Relaxed point defects in Ti2GeSi3 (Pmmn)

Each is one defect in a periodic cell, named by the atoms that it adds and removes. Nearby atoms may have rearranged, and its site needn't be the most stable one. Unless it was free, the lattice is the bulk crystal's, which may come from another functional.

One interstitial C atom (CGe16Si48Ti32), relaxed in r2SCAN with the lattice free:
97
Lattice="-7.1026 0 13.8716 -14.2053 -7.199 13.8716 28.4105 -0.0001 -27.7432" pbc="T T T"
Si 22.186 -2.696 -20.802
Si 23.95 -0.879 -20.796
Ti 20.417 -2.71 -18.8
Si 22.177 -0.892 -18.226
Ge 18.634 -2.703 -16.542
Ti 16.856 -4.495 -15.883
Ti 16.861 -0.896 -15.878
Ti 20.408 -0.896 -15.878
Si 15.084 -4.494 -13.888
Si 16.86 -2.694 -13.886
Si 15.082 -0.897 -13.888
Si 18.634 -0.891 -13.885
Ti 15.083 -2.696 -11.889
Ge 13.316 -4.516 -11.224
Ge 13.295 -0.912 -11.208
Ge 16.85 -0.875 -11.224
Si 13.357 -2.748 -9.553
Ti 11.532 -4.503 -8.907
Ti 11.532 -1.114 -8.893
Ti 15.054 -0.889 -8.904
Si 7.971 -6.295 -6.928
Si 11.532 -6.295 -6.919
Si 9.745 -4.512 -6.924
Si 7.98 -2.696 -6.93
Si 11.532 -2.744 -6.884
Si 9.738 -0.943 -6.898
Si 13.326 -0.943 -6.898
Ti 6.193 -6.295 -4.978
Ti 9.751 -6.295 -4.942
Ti 6.211 -2.681 -4.929
Ti 9.75 -2.71 -4.929
Si 7.972 -4.499 -4.354
Si 11.532 -4.503 -4.353
Si 7.989 -0.892 -4.354
Si 11.532 -0.906 -4.339
Ge 4.429 -6.295 -2.665
Ge 7.976 -6.295 -2.674
Ge 4.429 -2.688 -2.67
Ge 7.98 -2.696 -2.676
Ti 2.655 -4.495 -2.007
Ti 6.203 -4.495 -2.007
Ti 2.651 -0.896 -2.011
Ti 6.208 -0.896 -2.011
Si 2.65 -6.295 -0.014
Si 6.209 -6.295 -0.014
Si 0.877 -4.494 -0.017
Si 4.429 -4.5 -0.013
Si 2.655 -2.698 -0.015
Si 6.204 -2.698 -0.015
Si 0.879 -0.897 -0.017
Si 4.429 -0.9 -0.023
Ti 0.868 -6.295 1.967
Ti 4.429 -6.295 1.982
Ti 0.878 -2.696 1.983
Ti 4.429 -2.712 1.976
Ge 2.645 -4.516 2.648
Ge -0.889 -0.875 2.648
Ge -0.91 -4.48 2.663
Ge 2.666 -0.912 2.663
Si -4.421 -6.295 4.336
Si -0.926 -6.295 4.336
Si 2.604 -2.747 4.319
Si -0.849 -2.644 4.319
Si 2.629 -6.295 4.35
C -2.673 -6.295 5.045
Ti 0.848 -4.503 4.967
Ti -2.673 -4.277 4.979
Ti -2.673 -0.888 4.965
Ti 0.907 -0.889 4.967
Si -6.215 -6.295 6.943
Si -0.887 -0.879 6.947
Si -2.673 -6.295 6.971
Si -4.468 -4.448 6.974
Si -0.879 -4.448 6.974
Si -2.673 -2.647 6.987
Ti -7.995 -6.295 8.93
Ti -4.437 -6.295 8.894
Ti -4.456 -2.681 8.943
Si -6.216 -4.499 9.517
Si -2.673 -4.485 9.532
Si -2.673 -0.888 9.518
Ge -9.776 -6.295 11.2
Ge -6.221 -6.295 11.198
Ge -6.225 -2.696 11.196
Ti -7.998 -4.495 11.86
Si -9.776 -4.491 13.848
Si -11.554 -6.295 13.85
Si -7.998 -6.295 13.85
Si -8.002 -2.694 13.857
Ti -13.318 -6.295 15.838
Ti -9.776 -6.295 15.801
Ti -9.776 -2.679 15.848
Ge -11.539 -4.479 16.535
Si -15.079 -6.295 18.222
Si -11.601 -2.644 18.191
Ti -13.298 -4.503 18.839
Si -15.092 -4.512 20.819
